Relaxed crystal structures

ZrTiCo2 (Fm-3m), relaxed in PBE:
{"group": "Fm-3m", "cell": {"a": 6.193}, "sites": [["Ti", "4a", 0, 0, 0], ["Zr", "4b", 0.5, 0.5, 0.5], ["Co", "8c", 0.25, 0.25, 0.25]]}
